Relaxed structures: Pm-3m K3OI(100) on Pm-3m Rb3AuO(100)

2 cells of K3OI(100) on 2 of Rb3AuO(100), with [010] along [001]; the film is strained by +3.9% and +3.9% in the plane and −1.4% along its normal. The learned potential PET-MAD placed the film on the substrate, for up to three pairs of terminations. DFT then relaxed up to 6 Å on each side of the interface, with the rest of the substrate held and the rest of the film rigid, and the same atoms of each slab alone.

The interface (10 Au, 8 I, 24 K, 18 O and 30 Rb atoms), relaxed in r2SCAN+rVV10:
90
Lattice="0 5.4624 0 -10.9247 0 0 0 0 61.44" pbc="T T F"
Rb -3.391 0.001 6.975
O -2.638 2.723 7.297
Rb -0.211 2.739 7.467
Au -10.708 0.009 9.828
Rb -3.408 2.73 9.821
Rb -7.949 2.737 9.887
Au -5.611 0.006 10.231
Rb -0.016 2.733 12.342
Rb -2.603 0.003 12.427
O -8.174 2.737 12.44
O -2.736 2.735 12.503
Rb -8.262 0.005 12.624
Rb -5.45 2.731 12.806
Au -5.462 0 15.245
Au 0 0 15.245
Rb -8.194 2.731 15.245
Rb -2.731 2.731 15.245
Rb -8.194 0 17.976
Rb -2.731 0 17.976
O -8.194 2.731 17.976
Rb -5.462 2.731 17.976
O -2.731 2.731 17.976
Rb 0 2.731 17.976
Au -5.462 0 20.707
Au 0 0 20.707
Rb -8.194 2.731 20.707
Rb -2.731 2.731 20.707
Rb -8.194 0 23.438
Rb -2.731 0 23.438
O -8.194 2.731 23.438
Rb -5.462 2.731 23.438
O -2.731 2.731 23.438
Rb 0 2.731 23.438
Au -5.462 0 26.169
Au 0 0 26.169
Rb -8.194 2.731 26.169
Rb -2.731 2.731 26.169
Rb -10.888 2.712 28.732
Rb -2.781 5.42 28.713
Rb -8.152 0.038 28.907
Rb -5.483 2.571 28.908
O -2.714 2.692 28.922
O -8.189 2.774 28.98
Au -0.162 0.008 31.046
Au -5.291 5.149 31.196
Rb -2.576 2.725 31.471
Rb -8.369 3.196 31.767
Rb -5.878 1.577 33.888
Rb -9.634 0.529 34.054
O -8.129 2.957 34.607
K -10.324 3.452 36.175
K -5.909 3.819 36.223
O -5.286 0.96 36.346
O -10.791 0.756 36.363
K -2.542 0.827 36.459
K -7.974 1.188 36.654
K -10.812 0.8 38.966
K -5.171 0.959 38.973
I -2.552 3.609 38.983
I -8.017 3.709 39.116
O -10.736 0.911 41.56
K -8.005 0.909 41.56
O -5.274 0.911 41.56
K -2.543 0.909 41.56
K -10.74 3.642 41.56
K -5.278 3.642 41.56
K -10.737 0.911 44.154
K -5.275 0.911 44.154
I -8.008 3.641 44.153
I -2.545 3.641 44.153
O -10.736 0.911 46.747
K -8.005 0.909 46.747
O -5.274 0.911 46.747
K -2.543 0.909 46.747
K -10.74 3.642 46.747
K -5.278 3.642 46.747
K -10.737 0.911 49.34
K -5.275 0.911 49.34
I -8.008 3.641 49.34
I -2.545 3.641 49.34
K -8.002 0.908 51.89
K -2.54 0.908 51.89
K -10.731 3.648 51.893
K -5.269 3.648 51.893
O -10.736 0.91 51.958
O -5.273 0.91 51.958
I -8.01 3.642 54.286
I -2.548 3.642 54.286
K -10.736 0.911 54.441
K -5.273 0.911 54.441

The strained slab of Pm-3m K3OI(100) alone (8 I, 24 K and 8 O atoms), relaxed in r2SCAN+rVV10:
40
Lattice="0 5.4624 0 -10.9247 0 0 0 0 32" pbc="T T F"
K -7.989 0.898 6.933
K -2.526 0.898 6.933
K -10.724 3.632 6.932
K -5.261 3.632 6.932
O -10.726 0.897 7.059
O -5.264 0.897 7.059
I -7.994 3.628 9.537
I -2.532 3.628 9.537
K -10.724 0.9 9.596
K -5.262 0.9 9.596
O -10.722 0.899 12.182
K -7.991 0.898 12.182
O -5.26 0.899 12.182
K -2.529 0.898 12.182
K -10.726 3.63 12.182
K -5.264 3.63 12.182
K -10.723 0.899 14.775
K -5.261 0.899 14.775
I -7.993 3.629 14.775
I -2.531 3.629 14.775
O -10.722 0.899 17.369
K -7.991 0.898 17.369
O -5.26 0.899 17.369
K -2.529 0.898 17.369
K -10.726 3.63 17.369
K -5.264 3.63 17.369
K -10.723 0.899 19.962
K -5.261 0.899 19.962
I -7.993 3.629 19.962
I -2.531 3.629 19.962
K -7.988 0.896 22.512
K -2.526 0.896 22.512
K -10.717 3.636 22.515
K -5.255 3.636 22.515
O -10.721 0.899 22.58
O -5.259 0.899 22.58
I -7.996 3.631 24.909
I -2.534 3.631 24.909
K -10.722 0.9 25.063
K -5.259 0.9 25.063

The interface (10 Au, 8 I, 24 K, 18 O and 30 Rb atoms), relaxed in r2SCAN+rVV10:
90
Lattice="0 5.4624 0 -10.9247 0 0 0 0 61.44" pbc="T T F"
Rb -2.729 2.735 6.789
Au -0.621 0.004 6.971
Rb -8.287 0.006 8.684
Rb -10.872 2.735 9.247
O -2.958 2.733 9.327
O -8.184 2.733 9.444
Rb -2.685 0.002 9.725
Rb -5.586 2.727 10.043
Rb -8.446 2.731 12.132
Au -0.092 0.003 12.164
Rb -2.633 2.733 12.195
Au -5.392 0.002 12.318
Rb -8.194 0 14.882
Rb -2.731 0 14.882
O -8.194 2.731 14.882
Rb -5.462 2.731 14.882
O -2.731 2.731 14.882
Rb 0 2.731 14.882
Au -5.462 0 17.614
Au 0 0 17.614
Rb -8.194 2.731 17.614
Rb -2.731 2.731 17.614
Rb -8.194 0 20.345
Rb -2.731 0 20.345
O -8.194 2.731 20.345
Rb -5.462 2.731 20.345
O -2.731 2.731 20.345
Rb 0 2.731 20.345
Au -5.462 0 23.076
Au 0 0 23.076
Rb -8.194 2.731 23.076
Rb -2.731 2.731 23.076
Rb -8.194 0 25.807
Rb -2.731 0 25.807
O -8.194 2.731 25.807
Rb -5.462 2.731 25.807
O -2.731 2.731 25.807
Rb 0 2.731 25.807
Au -10.809 5.447 28.406
Au -5.481 0.001 28.516
Rb -8.023 2.715 28.507
Rb -2.964 2.747 28.543
Rb -0.064 2.71 30.686
Rb -8.027 5.432 30.999
O -2.703 2.722 31.193
O -8.288 2.702 31.275
Rb -5.325 2.697 31.602
Rb -2.755 5.451 31.866
Rb -8.077 2.661 33.944
Au -5.774 5.394 34.073
K -5.34 2.629 36.355
K -2.922 5.351 36.408
O -8.425 2.63 36.617
O -2.795 2.615 36.706
K -8.175 5.365 36.72
K -0.183 2.622 36.793
K -8.2 2.627 39.2
K -2.861 2.617 39.227
I -5.528 5.351 39.174
I -0.064 5.352 39.214
O -8.261 2.62 41.795
K -5.53 2.619 41.795
O -2.799 2.62 41.795
K -0.068 2.619 41.795
K -8.265 5.352 41.795
K -2.803 5.352 41.795
K -8.262 2.62 44.388
K -2.8 2.62 44.388
I -5.532 5.351 44.388
I -0.07 5.351 44.388
O -8.261 2.62 46.981
K -5.53 2.619 46.981
O -2.799 2.62 46.981
K -0.068 2.619 46.981
K -8.265 5.352 46.982
K -2.803 5.352 46.982
K -8.262 2.62 49.575
K -2.8 2.62 49.575
I -5.532 5.351 49.574
I -0.07 5.351 49.574
K -5.527 2.617 52.125
K -0.065 2.617 52.125
K -8.256 5.357 52.128
K -2.794 5.357 52.128
O -8.26 2.62 52.192
O -2.798 2.62 52.192
I -5.535 5.352 54.521
I -0.073 5.352 54.521
K -8.261 2.621 54.676
K -2.798 2.621 54.676

The interface (10 Au, 8 I, 24 K, 18 O and 30 Rb atoms), relaxed in r2SCAN+rVV10:
90
Lattice="0 5.4624 0 -10.9247 0 0 0 0 61.44" pbc="T T F"
Rb -3.391 0.001 6.7
O -2.638 2.723 7.022
Rb -0.211 2.739 7.193
Rb -3.408 2.73 9.546
Au -10.708 0.009 9.554
Rb -7.949 2.737 9.612
Au -5.611 0.006 9.957
Rb -0.016 2.733 12.068
Rb -2.603 0.003 12.152
O -8.174 2.737 12.165
O -2.736 2.735 12.229
Rb -8.262 0.005 12.349
Rb -5.45 2.731 12.531
Au -5.462 0 14.97
Au 0 0 14.97
Rb -8.194 2.731 14.97
Rb -2.731 2.731 14.97
Rb -8.194 0 17.701
Rb -2.731 0 17.701
O -8.194 2.731 17.701
Rb -5.462 2.731 17.701
O -2.731 2.731 17.701
Rb 0 2.731 17.701
Au -5.462 0 20.432
Au 0 0 20.432
Rb -8.194 2.731 20.432
Rb -2.731 2.731 20.432
Rb -8.194 0 23.164
Rb -2.731 0 23.164
O -8.194 2.731 23.164
Rb -5.462 2.731 23.164
O -2.731 2.731 23.164
Rb 0 2.731 23.164
Au -5.462 0 25.895
Au 0 0 25.895
Rb -8.194 2.731 25.895
Rb -2.731 2.731 25.895
Rb -10.898 2.739 28.381
Rb -2.806 0.011 28.539
O -8.185 2.75 28.616
Rb -8.088 0.017 28.683
O -2.704 2.744 28.697
Rb -5.481 2.737 28.822
Au -0.074 0.029 30.877
Au -5.325 0.025 31.262
Rb -2.466 2.749 31.256
Rb -8.715 2.777 31.357
Rb -5.541 2.786 33.799
Rb -8.648 0.055 33.862
O -7.996 2.785 33.928
I -5.243 0.073 36.488
K -8.434 2.802 36.456
I -0.068 0.079 36.748
K -2.546 2.813 36.678
K -5.46 2.813 39.036
K -8.107 0.081 39.058
O -8.143 2.812 39.085
O -2.684 2.814 39.104
K -2.714 0.083 39.181
K -10.84 2.814 39.201
I -10.88 0.082 41.692
I -5.418 0.082 41.692
K -8.147 2.814 41.693
K -2.685 2.814 41.693
K -8.15 0.083 44.286
K -2.688 0.083 44.286
K -10.877 2.813 44.286
O -8.146 2.814 44.286
K -5.415 2.813 44.286
O -2.684 2.814 44.286
I -10.88 0.082 46.879
I -5.418 0.082 46.879
K -8.147 2.814 46.879
K -2.685 2.814 46.879
K -8.15 0.083 49.473
K -2.688 0.083 49.473
K -10.877 2.813 49.472
O -8.146 2.814 49.472
K -5.415 2.813 49.472
O -2.684 2.814 49.472
I -10.881 0.08 52.124
I -5.419 0.08 52.124
K -8.156 2.811 52.057
K -2.693 2.811 52.057
O -8.151 2.812 54.613
O -2.689 2.812 54.613
K -8.145 0.085 54.719
K -2.683 0.085 54.719
K -10.875 2.812 54.719
K -5.412 2.812 54.719

The strained slab of Pm-3m K3OI(100) alone (8 I, 24 K and 8 O atoms), relaxed in r2SCAN+rVV10:
40
Lattice="0 5.4624 0 -10.9247 0 0 0 0 32" pbc="T T F"
K -8.149 2.821 6.945
K -2.686 2.821 6.945
I -10.885 0.092 7.084
I -5.422 0.092 7.084
O -8.149 2.823 9.424
O -2.687 2.823 9.424
K -8.15 0.092 9.482
K -2.688 0.092 9.482
K -10.875 2.822 9.481
K -5.412 2.822 9.481
I -10.881 0.089 12.028
I -5.419 0.089 12.028
K -8.149 2.821 12.029
K -2.686 2.821 12.029
K -8.152 0.09 14.622
K -2.689 0.09 14.622
K -10.879 2.82 14.622
O -8.148 2.821 14.622
K -5.416 2.82 14.622
O -2.686 2.821 14.622
I -10.881 0.089 17.215
I -5.419 0.089 17.215
K -8.149 2.821 17.215
K -2.686 2.821 17.215
K -8.152 0.09 19.809
K -2.689 0.09 19.809
K -10.879 2.82 19.808
O -8.148 2.821 19.808
K -5.416 2.82 19.808
O -2.686 2.821 19.808
K -8.157 2.817 22.393
K -2.695 2.817 22.393
I -10.883 0.086 22.46
I -5.42 0.086 22.46
O -8.152 2.819 24.949
O -2.69 2.819 24.949
K -8.146 0.091 25.055
K -2.684 0.091 25.055
K -10.876 2.819 25.055
K -5.414 2.819 25.055
